Relaxed point defects in Ni3TiGa2O8 (R-3m)

Each is one defect in a periodic cell, named by the atoms that it adds and removes. Nearby atoms may have rearranged, and its site needn't be the most stable one. Unless it was free, the lattice is the bulk crystal's, which may come from another functional.

One O vacancy (Ga12Ni18O47Ti6), relaxed in r2SCAN:
83
Lattice="0 10.1403 0 -8.7817 -25.3507 0 -2.9272 -1.69 9.5888" pbc="T T T"
Ti -5.855 -10.14 0.01
Ti -2.927 -5.071 0.01
Ga -8.78 -21.98 0.531
Ga -5.862 -6.754 0.531
Ga -2.922 -1.687 0.531
O -7.255 -10.944 1.147
O -4.458 -10.95 1.147
O -5.851 -8.524 1.147
O -4.323 -5.881 1.147
O -2.93 -3.456 1.147
O -1.526 4.265 1.147
O -8.783 -23.756 1.166
O -7.401 -16.009 1.166
O -1.384 -0.799 1.165
O -8.782 -18.555 1.323
O -5.885 -13.538 1.315
O -2.897 1.672 1.323
Ni -7.323 -19.424 2.403
Ni -8.783 -16.835 2.418
Ni -7.373 -14.397 2.414
Ni -5.862 -11.841 2.4
Ni -4.38 -9.297 2.403
Ni -4.404 -4.226 2.4
Ni -1.407 0.811 2.418
Ni -2.92 3.37 2.403
Ni -1.459 5.926 2.403
O -5.855 -10.141 3.48
O -2.928 -5.07 3.48
O -8.782 -20.196 3.647
O -7.398 -17.759 3.635
O -7.267 -12.738 3.633
O -4.318 -7.648 3.647
O -5.883 -4.994 3.633
O -4.465 -2.578 3.645
O -2.9 0.076 3.634
O -1.515 2.473 3.635
O -1.384 7.591 3.634
Ga -8.782 -21.961 4.263
Ga -5.846 -6.765 4.263
Ga -2.937 -1.696 4.257
Ti -8.78 -18.565 4.823
Ti -5.881 -13.536 4.822
Ti -2.904 1.679 4.823
Ga -8.782 -15.211 5.012
Ga -5.856 -10.14 5.315
Ga -2.928 5.069 5.315
O -10.303 -24.474 5.905
O -10.184 -19.39 5.938
O -8.783 -16.966 5.905
O -7.261 -14.333 5.905
O -5.863 -11.907 5.937
O -7.381 -9.249 5.939
O -4.461 -4.194 5.937
O -4.321 0.875 5.938
O -2.919 3.303 5.939
O -8.782 -11.821 6.103
O -5.847 -6.765 6.103
O -2.936 -1.695 6.099
Ni -10.238 -22.826 7.183
Ni -8.783 -20.276 7.193
Ni -10.241 -17.735 7.174
Ni -7.324 -12.683 7.183
Ni -7.323 -7.594 7.183
Ni -5.864 -5.072 7.183
Ni -4.395 -2.538 7.183
Ni -2.917 -0.001 7.174
Ni -4.388 2.531 7.193
O -8.79 -18.579 8.279
O -5.852 -3.379 8.279
O -2.922 1.677 8.279
O -10.178 -21.167 8.446
O -10.313 -16.094 8.448
O -8.78 -13.44 8.447
O -7.388 -11.024 8.446
O -5.857 -8.371 8.446
O -7.247 -5.954 8.447
O -4.459 -5.956 8.446
O -4.325 -0.883 8.447
O -2.927 6.836 8.447
Ga -8.776 -15.207 9.061
Ga -5.861 -10.137 9.074
Ga -2.928 5.062 9.074
Ti -2.928 -1.691 9.545
